Relaxed structures: Pm-3m VTc(100) on I4/m Zr5Te4(110)

13 cells of VTc(100) on 4 of Zr5Te4(110), with [013] along [1-13]; the film is strained by +3.5% and −2.5% in the plane and +0.1% along its normal. The learned potential PET-MAD placed the film on the substrate, for up to three pairs of terminations. DFT then relaxed up to 6 Å on each side of the interface, with the rest of the substrate held and the rest of the film rigid, and the same atoms of each slab alone.

The interface (52 Tc, 32 Te, 52 V and 40 Zr atoms), relaxed in r2SCAN+rVV10:
176
Lattice="5.8044 7.6397 0 -9.674 7.6397 0 0 0 38.4" pbc="T T F"
Te -0.001 1.68 6.768
Te -5.806 9.32 6.768
Te -1.936 9.32 6.768
Te 1.933 9.32 6.768
Zr -7.742 7.187 7.122
Zr -3.872 7.187 7.122
Zr -0.002 7.187 7.122
Zr 3.867 7.187 7.122
Te -5.805 5.065 7.548
Te -1.936 5.065 7.548
Te 1.934 5.065 7.548
Te -3.87 12.704 7.548
Zr -1.934 2.435 8.851
Zr -7.738 10.075 8.851
Zr -3.869 10.075 8.851
Zr 0.001 10.075 8.851
Zr -5.805 7.628 9.371
Zr -1.935 7.628 9.371
Zr 1.934 7.628 9.371
Zr -3.87 15.268 9.371
Zr -3.868 5.177 9.775
Zr 0.002 5.177 9.775
Zr 3.871 5.177 9.775
Zr -1.933 12.817 9.775
Te 0 2.544 11.079
Te -5.804 10.184 11.079
Te -1.935 10.184 11.079
Te 1.935 10.184 11.079
Zr -7.739 8.086 11.79
Zr -3.87 8.086 11.79
Zr 0 8.086 11.79
Zr 3.87 8.086 11.79
Te -5.804 5.884 11.867
Te -1.935 5.884 11.867
Te 1.935 5.884 11.867
Te -3.87 13.523 11.867
Te -1.935 1.756 14.418
Te -7.739 9.396 14.418
Te -3.87 9.396 14.418
Te 0 9.396 14.418
Zr -5.804 7.193 14.496
Zr -1.935 7.193 14.496
Zr 1.935 7.193 14.496
Zr -3.87 14.833 14.496
Te -5.802 12.702 15.148
Te -1.888 12.719 15.136
Te -3.869 5.111 15.214
Te -0.036 5.075 15.186
Zr 1.894 10.126 16.51
Zr -0.023 2.452 16.564
Zr -5.782 10.079 16.574
Zr -1.92 10.099 16.555
Zr -7.743 7.639 16.914
Zr 3.834 7.633 16.901
Zr -3.85 7.633 16.993
Zr 0.014 7.613 16.952
Zr 1.92 5.032 17.316
Zr -3.816 12.681 17.27
Zr -5.815 5.155 17.407
Zr -1.941 5.157 17.437
Te -2.047 2.571 18.747
Te -7.759 10.126 18.797
Te -0.009 10.17 18.8
Te -3.809 10.169 18.884
Te 3.948 5.762 19.237
Zr -0.186 0.547 19.425
Zr 1.985 7.964 19.363
Te -2.058 13.601 19.372
Te 0.13 5.622 19.501
Zr -1.754 7.942 19.49
Zr -5.811 8.118 19.503
Te -3.915 5.839 19.582
Tc 2.436 5.056 21.406
Tc -1.843 5.591 21.384
Tc -6.161 6.129 21.441
Tc -3.692 7.882 21.448
Tc -7.947 8.535 21.398
Tc 3.271 9.174 21.397
Tc -5.417 10.274 21.426
Tc -0.089 3.226 21.458
Tc -4.414 3.775 21.483
Tc 4.959 6.709 21.532
Tc 0.552 7.364 21.516
Tc -1.11 9.737 21.46
Tc -2.946 12.033 21.474
V 2.068 2.962 22.74
V -0.448 1.187 22.787
V -2.242 3.539 22.783
V 0.293 5.259 22.823
V -4.037 5.833 22.835
V 2.808 7.057 22.784
V -1.531 7.638 22.807
V -5.819 8.239 22.796
V 1.029 9.412 22.823
V -3.29 9.989 22.793
V -0.765 11.74 22.819
V -5.064 12.31 22.816
V -2.539 14.092 22.821
Tc -0.082 3.225 24.366
Tc -4.401 3.808 24.384
Tc 2.445 4.999 24.364
Tc -1.872 5.577 24.361
Tc -6.189 6.164 24.369
Tc 4.972 6.76 24.393
Tc 0.658 7.348 24.387
Tc -3.666 7.928 24.372
Tc -7.971 8.515 24.354
Tc 3.191 9.108 24.359
Tc -1.134 9.697 24.381
Tc -5.455 10.281 24.364
Tc -2.92 12.042 24.383
V -0.46 1.174 25.807
V 2.069 2.934 25.787
V -2.246 3.52 25.804
V 0.286 5.285 25.803
V -4.035 5.872 25.807
V 2.815 7.048 25.804
V -1.503 7.634 25.813
V -5.822 8.224 25.81
V 1.026 9.398 25.813
V -3.295 9.983 25.801
V -0.759 11.75 25.815
V -5.076 12.338 25.808
V -2.546 14.102 25.805
Tc -0.09 3.228 27.349
Tc -4.406 3.816 27.349
Tc 2.44 4.991 27.349
Tc -1.876 5.579 27.349
Tc -6.192 6.167 27.349
Tc 4.97 6.754 27.349
Tc 0.654 7.342 27.349
Tc -3.662 7.93 27.349
Tc -7.978 8.517 27.349
Tc 3.184 9.105 27.349
Tc -1.132 9.693 27.349
Tc -5.448 10.28 27.349
Tc -2.918 12.043 27.349
V -0.464 1.173 28.788
V 2.066 2.936 28.788
V -2.25 3.523 28.788
V 0.28 5.286 28.788
V -4.036 5.874 28.788
V 2.81 7.049 28.788
V -1.506 7.637 28.788
V -5.822 8.225 28.788
V 1.024 9.4 28.788
V -3.292 9.988 28.788
V -0.762 11.751 28.788
V -5.078 12.338 28.788
V -2.548 14.101 28.788
Tc -0.094 3.229 30.376
Tc -4.411 3.816 30.376
Tc 2.436 4.992 30.376
Tc -1.88 5.579 30.376
Tc -6.197 6.167 30.376
Tc 4.966 6.755 30.376
Tc 0.65 7.342 30.376
Tc -3.666 7.93 30.376
Tc -7.983 8.518 30.376
Tc 3.18 9.105 30.376
Tc -1.136 9.693 30.376
Tc -5.452 10.281 30.376
Tc -2.922 12.044 30.376
V -0.455 1.169 31.648
V 2.075 2.932 31.648
V -2.241 3.519 31.648
V 0.289 5.282 31.648
V -4.027 5.87 31.648
V 2.819 7.045 31.648
V -1.497 7.633 31.648
V -5.813 8.221 31.648
V 1.033 9.396 31.648
V -3.283 9.984 31.648
V -0.753 11.747 31.648
V -5.069 12.334 31.648
V -2.539 14.097 31.648

The strained slab of Pm-3m VTc(100) alone (52 Tc and 52 V atoms), relaxed in r2SCAN+rVV10:
104
Lattice="5.8044 7.6397 0 -9.674 7.6397 0 0 0 24" pbc="T T F"
Tc -0.019 3.242 6.931
Tc -4.363 3.806 6.935
Tc 2.486 5.002 6.933
Tc -1.843 5.573 6.935
Tc -6.135 6.182 6.933
Tc 5.006 6.757 6.934
Tc 0.697 7.348 6.934
Tc -3.609 7.943 6.934
Tc -7.94 8.51 6.933
Tc 3.251 9.118 6.931
Tc -1.086 9.697 6.934
Tc -5.409 10.282 6.934
Tc -2.869 12.053 6.934
V -0.462 1.177 8.211
V 2.066 2.939 8.212
V -2.251 3.526 8.214
V 0.277 5.289 8.212
V -4.036 5.876 8.21
V 2.81 7.054 8.21
V -1.506 7.64 8.211
V -5.822 8.227 8.214
V 1.024 9.403 8.212
V -3.294 9.991 8.211
V -0.761 11.754 8.209
V -5.078 12.341 8.21
V -2.549 14.103 8.213
Tc -0.08 3.233 9.804
Tc -4.399 3.819 9.805
Tc 2.449 4.996 9.804
Tc -1.869 5.582 9.805
Tc -6.182 6.171 9.804
Tc 4.979 6.758 9.804
Tc 0.662 7.346 9.804
Tc -3.652 7.934 9.804
Tc -7.97 8.52 9.804
Tc 3.193 9.109 9.804
Tc -1.124 9.697 9.804
Tc -5.44 10.284 9.805
Tc -2.909 12.047 9.804
V -0.456 1.172 11.226
V 2.075 2.935 11.226
V -2.242 3.522 11.226
V 0.289 5.286 11.226
V -4.027 5.873 11.226
V 2.819 7.049 11.225
V -1.497 7.636 11.226
V -5.814 8.224 11.226
V 1.033 9.399 11.226
V -3.283 9.987 11.226
V -0.754 11.75 11.226
V -5.069 12.337 11.226
V -2.539 14.101 11.226
Tc -0.086 3.23 12.778
Tc -4.403 3.818 12.778
Tc 2.444 4.993 12.778
Tc -1.872 5.581 12.778
Tc -6.189 6.168 12.778
Tc 4.974 6.756 12.778
Tc 0.658 7.344 12.778
Tc -3.658 7.931 12.778
Tc -7.975 8.519 12.778
Tc 3.188 9.107 12.778
Tc -1.128 9.694 12.778
Tc -5.444 10.282 12.778
Tc -2.914 12.045 12.778
V -0.46 1.175 14.217
V 2.07 2.938 14.217
V -2.246 3.525 14.217
V 0.284 5.288 14.217
V -4.032 5.876 14.217
V 2.814 7.051 14.217
V -1.502 7.639 14.217
V -5.818 8.226 14.217
V 1.028 9.402 14.217
V -3.288 9.989 14.217
V -0.758 11.752 14.217
V -5.074 12.34 14.217
V -2.544 14.103 14.217
Tc -0.091 3.231 15.805
Tc -4.407 3.818 15.805
Tc 2.439 4.994 15.805
Tc -1.877 5.581 15.805
Tc -6.193 6.169 15.805
Tc 4.969 6.756 15.805
Tc 0.653 7.344 15.805
Tc -3.663 7.932 15.805
Tc -7.979 8.52 15.805
Tc 3.184 9.107 15.805
Tc -1.132 9.695 15.805
Tc -5.449 10.283 15.805
Tc -2.918 12.046 15.805
V -0.451 1.17 17.076
V 2.079 2.933 17.076
V -2.237 3.521 17.076
V 0.293 5.284 17.076
V -4.023 5.872 17.076
V 2.823 7.047 17.076
V -1.493 7.635 17.076
V -5.809 8.222 17.076
V 1.037 9.398 17.076
V -3.279 9.985 17.076
V -0.749 11.748 17.076
V -5.065 12.336 17.076
V -2.535 14.099 17.076

The interface (52 Tc, 32 Te, 52 V and 40 Zr atoms), relaxed in r2SCAN+rVV10:
176
Lattice="5.8044 7.6397 0 -9.674 7.6397 0 0 0 38.4" pbc="T T F"
Te -0.001 1.68 6.774
Te -5.806 9.32 6.774
Te -1.936 9.32 6.774
Te 1.933 9.32 6.774
Zr -7.742 7.187 7.129
Zr -3.872 7.187 7.129
Zr -0.002 7.187 7.129
Zr 3.867 7.187 7.129
Te -5.805 5.065 7.555
Te -1.936 5.065 7.555
Te 1.934 5.065 7.555
Te -3.87 12.704 7.555
Zr -1.934 2.435 8.858
Zr -7.738 10.075 8.858
Zr -3.869 10.075 8.858
Zr 0.001 10.075 8.858
Zr -5.805 7.628 9.378
Zr -1.935 7.628 9.378
Zr 1.934 7.628 9.378
Zr -3.87 15.268 9.378
Zr -3.868 5.177 9.781
Zr 0.002 5.177 9.781
Zr 3.871 5.177 9.781
Zr -1.933 12.817 9.781
Te 0 2.544 11.086
Te -5.804 10.184 11.086
Te -1.935 10.184 11.086
Te 1.935 10.184 11.086
Zr -7.739 8.086 11.796
Zr -3.87 8.086 11.796
Zr 0 8.086 11.796
Zr 3.87 8.086 11.796
Te -5.804 5.884 11.874
Te -1.935 5.884 11.874
Te 1.935 5.884 11.874
Te -3.87 13.523 11.874
Te -1.935 1.756 14.425
Te -7.739 9.396 14.425
Te -3.87 9.396 14.425
Te 0 9.396 14.425
Zr -5.804 7.193 14.503
Zr -1.935 7.193 14.503
Zr 1.935 7.193 14.503
Zr -3.87 14.833 14.503
Te -5.787 12.701 15.144
Te -3.894 5.096 15.2
Te -0.02 5.063 15.164
Te -1.897 12.728 15.155
Zr 1.894 10.13 16.514
Zr 0.002 2.458 16.586
Zr -5.787 10.076 16.587
Zr -1.919 10.13 16.552
Zr -7.755 7.621 16.949
Zr 3.808 7.645 16.893
Zr -3.83 7.609 16.969
Zr 0.023 7.593 16.955
Zr 1.944 4.998 17.299
Zr -3.823 12.721 17.302
Zr -1.938 5.116 17.379
Zr -5.828 5.161 17.434
Te -2.061 2.565 18.759
Te -3.819 10.164 18.845
Te -0.02 10.151 18.793
Te -7.708 10.097 18.902
Te 3.892 5.838 19.218
Zr -0.194 0.564 19.371
Te 0.126 5.635 19.442
Zr -1.774 7.89 19.413
Zr -5.702 8.008 19.405
Zr 1.916 8.017 19.377
Te -2.101 13.672 19.536
Te -3.847 5.764 19.582
V -4.334 3.601 21.333
V 2.453 4.921 21.349
V 0.183 3.072 21.352
V -1.784 5.39 21.372
V -5.989 5.9 21.408
V -7.819 8.275 21.361
V 3.454 9.029 21.423
V -0.8 9.545 21.444
V -5.3 10.097 21.402
V -2.852 11.776 21.424
V -3.573 7.75 21.48
V -4.531 14.132 21.47
V 0.62 7.173 21.566
Tc -0.278 0.998 22.746
Tc -2.067 3.353 22.793
Tc 0.412 5.081 22.826
Tc -3.894 5.66 22.829
Tc 2.959 6.875 22.789
Tc -1.405 7.44 22.814
Tc -5.683 8.038 22.773
Tc 1.208 9.236 22.807
Tc -3.147 9.804 22.812
Tc -7.459 10.414 22.766
Tc -0.593 11.55 22.819
Tc -4.927 12.123 22.793
Tc -2.394 13.874 22.816
V 0.066 3.032 24.342
V -4.247 3.621 24.343
V 2.599 4.815 24.342
V -7.818 8.331 24.331
V -5.3 10.093 24.347
V -1.731 5.386 24.369
V -6.045 5.974 24.36
V 0.804 7.16 24.384
V -3.521 7.742 24.372
V 3.357 8.93 24.351
V -0.973 9.51 24.364
V -2.767 11.845 24.367
V -4.562 14.211 24.358
Tc -0.308 0.983 25.78
Tc -2.092 3.333 25.794
Tc 0.436 5.097 25.789
Tc -3.885 5.685 25.793
Tc 2.97 6.862 25.789
Tc -1.354 7.449 25.798
Tc -5.671 8.037 25.788
Tc 1.183 9.214 25.797
Tc -3.144 9.8 25.796
Tc -7.456 10.387 25.778
Tc -0.608 11.562 25.801
Tc -4.925 12.15 25.788
Tc -2.394 13.912 25.784
V 0.062 3.041 27.34
V -4.254 3.629 27.34
V 2.592 4.804 27.34
V -1.724 5.392 27.34
V -6.04 5.979 27.34
V 0.806 7.155 27.34
V -3.51 7.742 27.34
V -7.826 8.33 27.34
V 3.336 8.918 27.34
V -0.98 9.505 27.34
V -5.296 10.093 27.34
V -2.766 11.856 27.34
V -4.552 14.207 27.34
Tc -0.307 0.987 28.784
Tc -2.093 3.338 28.784
Tc 0.437 5.101 28.784
Tc -3.879 5.688 28.784
Tc 2.967 6.864 28.784
Tc -1.349 7.451 28.784
Tc -5.665 8.039 28.784
Tc 1.181 9.214 28.784
Tc -3.135 9.802 28.784
Tc -7.451 10.39 28.784
Tc -0.605 11.565 28.784
Tc -4.921 12.153 28.784
Tc -2.391 13.916 28.784
V 0.062 3.042 30.382
V -4.254 3.63 30.382
V 2.592 4.805 30.382
V -1.724 5.393 30.382
V -6.04 5.981 30.382
V 0.806 7.156 30.382
V -3.51 7.744 30.382
V -7.826 8.331 30.382
V 3.337 8.919 30.382
V -0.979 9.507 30.382
V -5.296 10.094 30.382
V -2.765 11.857 30.382
V -4.551 14.208 30.382
Tc -0.301 0.986 31.666
Tc -2.087 3.337 31.666
Tc 0.443 5.1 31.666
Tc -3.873 5.688 31.666
Tc 2.973 6.863 31.666
Tc -1.343 7.451 31.666
Tc -5.659 8.038 31.666
Tc 1.187 9.214 31.666
Tc -3.129 9.801 31.666
Tc -7.445 10.389 31.666
Tc -0.599 11.564 31.666
Tc -4.915 12.152 31.666
Tc -2.385 13.915 31.666

The strained slab of Pm-3m VTc(100) alone (52 Tc and 52 V atoms), relaxed in r2SCAN+rVV10:
104
Lattice="5.8044 7.6397 0 -9.674 7.6397 0 0 0 24" pbc="T T F"
V 0.217 3.117 6.878
V -4.141 3.668 6.891
V 2.475 4.759 6.88
V -1.772 5.376 6.897
V -6.005 6.026 6.902
V 0.951 7.212 6.884
V -3.552 7.759 6.894
V -7.944 8.309 6.878
V 3.234 8.871 6.884
V -0.98 9.521 6.902
V -5.18 10.184 6.886
V -2.868 11.851 6.884
V -4.407 14.299 6.881
Tc -0.29 1.009 8.204
Tc -2.087 3.359 8.199
Tc 0.452 5.12 8.201
Tc -3.863 5.709 8.197
Tc 2.975 6.881 8.203
Tc -1.338 7.474 8.195
Tc -5.645 8.057 8.197
Tc 1.196 9.233 8.197
Tc -3.122 9.823 8.197
Tc -7.439 10.41 8.204
Tc -0.589 11.584 8.195
Tc -4.901 12.177 8.203
Tc -2.375 13.939 8.2
V 0.081 3.068 9.78
V -4.239 3.653 9.784
V 2.605 4.824 9.783
V -1.709 5.415 9.785
V -6.021 6.002 9.786
V 0.822 7.181 9.781
V -3.491 7.765 9.785
V -7.81 8.351 9.781
V 3.349 8.938 9.784
V -0.963 9.528 9.783
V -5.275 10.118 9.784
V -2.746 11.877 9.782
V -4.531 14.234 9.783
Tc -0.291 1.008 11.211
Tc -2.081 3.358 11.21
Tc 0.452 5.121 11.21
Tc -3.865 5.709 11.208
Tc 2.98 6.884 11.212
Tc -1.335 7.472 11.209
Tc -5.649 8.06 11.209
Tc 1.195 9.234 11.208
Tc -3.12 9.823 11.208
Tc -7.439 10.411 11.211
Tc -0.59 11.585 11.209
Tc -4.905 12.174 11.211
Tc -2.377 13.937 11.209
V 0.078 3.064 12.756
V -4.238 3.652 12.756
V 2.608 4.827 12.756
V -1.708 5.415 12.756
V -6.024 6.002 12.756
V 0.822 7.178 12.756
V -3.494 7.765 12.756
V -7.81 8.353 12.756
V 3.353 8.941 12.756
V -0.963 9.528 12.756
V -5.279 10.116 12.756
V -2.749 11.879 12.756
V -4.535 14.23 12.756
Tc -0.291 1.01 14.2
Tc -2.077 3.361 14.2
Tc 0.454 5.124 14.2
Tc -3.862 5.711 14.2
Tc 2.984 6.886 14.2
Tc -1.332 7.474 14.2
Tc -5.648 8.062 14.2
Tc 1.198 9.237 14.2
Tc -3.118 9.825 14.2
Tc -7.434 10.412 14.2
Tc -0.588 11.588 14.2
Tc -4.904 12.175 14.2
Tc -2.374 13.939 14.2
V 0.079 3.065 15.798
V -4.237 3.653 15.798
V 2.609 4.828 15.798
V -1.707 5.416 15.798
V -6.023 6.004 15.798
V 0.823 7.179 15.798
V -3.493 7.767 15.798
V -7.809 8.354 15.798
V 3.353 8.942 15.798
V -0.963 9.53 15.798
V -5.279 10.117 15.798
V -2.749 11.88 15.798
V -4.535 14.231 15.798
Tc -0.284 1.009 17.082
Tc -2.07 3.36 17.082
Tc 0.46 5.123 17.082
Tc -3.856 5.71 17.082
Tc 2.99 6.886 17.082
Tc -1.326 7.474 17.082
Tc -5.642 8.061 17.082
Tc 1.204 9.236 17.082
Tc -3.112 9.824 17.082
Tc -7.428 10.412 17.082
Tc -0.582 11.587 17.082
Tc -4.898 12.175 17.082
Tc -2.368 13.938 17.082
